Relaxed point defects in Ta3SiC2 (P63/mmc)

Each is one defect in a periodic cell, named by the atoms that it adds and removes. Nearby atoms may have rearranged, and its site needn't be the most stable one. Unless it was free, the lattice is the bulk crystal's, which may come from another functional.

One interstitial O atom (C36OSi18Ta54), relaxed in r2SCAN with the lattice free:
109
Lattice="4.7258 8.1698 0 4.7258 -8.1698 0 0 0 -17.9698" pbc="T T T"
Ta 4.727 2.742 -17.965
C 4.727 -4.558 -16.722
C 3.162 -1.802 -16.72
C 6.291 -1.802 -16.72
C 1.566 0.924 -16.717
C 4.727 0.915 -16.695
C 7.888 0.924 -16.717
C 3.166 3.648 -16.675
C 6.288 3.648 -16.675
C 4.727 6.353 -16.704
Ta 4.727 -6.339 -15.566
Ta 3.15 -3.607 -15.48
Ta 6.304 -3.607 -15.48
Ta 1.613 -0.911 -15.506
Ta 4.727 -0.889 -15.452
Ta 7.84 -0.911 -15.506
Ta 3.151 1.817 -15.432
Ta 6.303 1.817 -15.432
Ta 4.727 4.583 -15.386
O 4.727 -6.2 -13.483
Si 4.727 -2.773 -13.483
Si 1.725 -2.702 -13.483
Si 7.729 -2.702 -13.483
Si 3.104 -0.008 -13.483
Si 6.35 -0.008 -13.483
Si 4.727 2.705 -13.483
Si 1.661 2.826 -13.483
Si 7.793 2.826 -13.483
Si 4.727 7.275 -13.483
Ta 4.727 4.583 -11.58
Ta 3.15 -3.607 -11.486
Ta 6.304 -3.607 -11.486
Ta 1.613 -0.911 -11.46
Ta 4.727 -0.889 -11.513
Ta 7.84 -0.911 -11.46
Ta 3.151 1.817 -11.533
Ta 6.303 1.817 -11.533
Ta 4.727 -6.339 -11.4
C 4.727 0.915 -10.271
C 3.166 3.648 -10.291
C 6.288 3.648 -10.291
C 4.727 6.353 -10.262
C 4.727 -4.558 -10.244
C 3.162 -1.802 -10.246
C 6.291 -1.802 -10.246
C 1.566 0.924 -10.249
C 7.888 0.924 -10.249
Ta 4.727 -2.719 -8.994
Ta 3.146 0.023 -8.97
Ta 6.308 0.023 -8.97
Ta 4.727 2.742 -9.001
Ta 3.159 5.453 -8.951
Ta 6.295 5.453 -8.951
Ta 1.587 2.733 -8.946
Ta 7.866 2.733 -8.946
Ta 4.727 8.165 -8.942
C 3.154 -3.619 -7.663
C 6.299 -3.619 -7.663
C 1.58 -0.898 -7.66
C 4.727 -0.901 -7.676
C 7.874 -0.898 -7.66
C 3.157 1.828 -7.671
C 6.297 1.828 -7.671
C 4.727 4.546 -7.677
C 4.727 -6.343 -7.648
Ta 4.727 -4.516 -6.42
Ta 3.152 -1.809 -6.435
Ta 6.301 -1.809 -6.435
Ta 1.581 0.915 -6.42
Ta 4.727 0.93 -6.449
Ta 7.873 0.915 -6.42
Ta 3.169 3.639 -6.441
Ta 6.284 3.639 -6.441
Ta 4.727 6.358 -6.427
Si 4.727 -8.154 -4.498
Si 3.138 -5.427 -4.498
Si 1.592 -2.719 -4.498
Si 4.727 -2.693 -4.498
Si 7.862 -2.719 -4.498
Si 3.182 0.007 -4.498
Si 6.272 0.007 -4.498
Si 1.59 2.743 -4.498
Si 4.727 2.722 -4.498
Ta 4.727 -4.516 -2.576
Ta 3.152 -1.809 -2.561
Ta 6.301 -1.809 -2.561
Ta 1.581 0.915 -2.576
Ta 7.873 0.915 -2.576
Ta 3.169 3.639 -2.555
Ta 6.284 3.639 -2.555
Ta 4.727 6.358 -2.569
Ta 4.727 0.93 -2.547
C 4.727 -6.343 -1.348
C 3.154 -3.619 -1.333
C 6.299 -3.619 -1.333
C 1.58 -0.898 -1.335
C 4.727 -0.901 -1.32
C 7.874 -0.898 -1.335
C 3.157 1.828 -1.325
C 6.297 1.828 -1.325
C 4.727 4.546 -1.319
Ta 1.587 2.733 -0.05
Ta 7.866 2.733 -0.05
Ta 4.727 8.165 -0.054
Ta 4.727 -2.719 -0.002
Ta 3.146 0.023 -0.026
Ta 6.308 0.023 -0.026
Ta 3.159 5.453 -0.045
Ta 6.295 5.453 -0.045
